Relaxed crystal structures

RaThO3 (Pnma), relaxed in r2SCAN:
{"group": "Pnma", "cell": {"a": 6.447, "b": 9.09, "c": 6.465}, "sites": [["Ra", "4c", 0.0175, 0.25, 0.4925], ["Th", "4a", 0, 0, 0], ["O", "4c", 0.4852, 0.25, 0.578], ["O", "8d", 0.2256, 0.5427, 0.726]]}

GdAcO3 (Pnma), relaxed in r2SCAN:
{"group": "Pnma", "cell": {"a": 6.252, "b": 8.725, "c": 6.063}, "sites": [["Ac", "4c", 0.0491, 0.25, 0.4851], ["Gd", "4a", 0, 0, 0], ["O", "4c", 0.4457, 0.25, 0.622], ["O", "8d", 0.1973, 0.5656, 0.696]]}

SrThO3 (Pnma), relaxed in r2SCAN:
{"group": "Pnma", "cell": {"a": 6.302, "b": 8.8, "c": 6.122}, "sites": [["Sr", "4c", 0.0467, 0.25, 0.4864], ["Th", "4a", 0, 0, 0], ["O", "4c", 0.4437, 0.25, 0.6196], ["O", "8d", 0.1975, 0.5647, 0.6955]]}

AcCmO3 (Pnma), relaxed in r2SCAN:
{"group": "Pnma", "cell": {"a": 6.334, "b": 8.84, "c": 6.122}, "sites": [["Ac", "4c", 0.0505, 0.25, 0.4845], ["Cm", "4a", 0, 0, 0], ["O", "4c", 0.4384, 0.25, 0.6302], ["O", "8d", 0.1941, 0.5696, 0.6922]]}

BaUO3 (Pnma), relaxed in r2SCAN:
{"group": "Pnma", "cell": {"a": 6.231, "b": 8.79, "c": 6.301}, "sites": [["Ba", "4c", 0.0162, 0.25, 0.4904], ["U", "4a", 0, 0, 0], ["O", "4c", 0.4851, 0.25, 0.5799], ["O", "8d", 0.2318, 0.5464, 0.7268]]}

BaCeO3 (Pnma), no spin, relaxed in r2SCAN:
{"group": "Pnma", "cell": {"a": 6.239, "b": 8.798, "c": 6.248}, "sites": [["Ba", "4c", 0.0229, 0.25, 0.4926], ["Ce", "4a", 0, 0, 0], ["O", "4c", 0.4826, 0.25, 0.5788], ["O", "8d", 0.2214, 0.5427, 0.7223]]}

BaThO3 (Pnma), relaxed in LDA:
{"group": "Pnma", "cell": {"a": 6.296, "b": 8.844, "c": 6.246}, "sites": [["Ba", "4c", 0.0347, 0.25, 0.4889], ["Th", "4a", 0, 0, 0], ["O", "4c", 0.4673, 0.25, 0.5986], ["O", "8d", 0.2098, 0.5538, 0.7101]]}
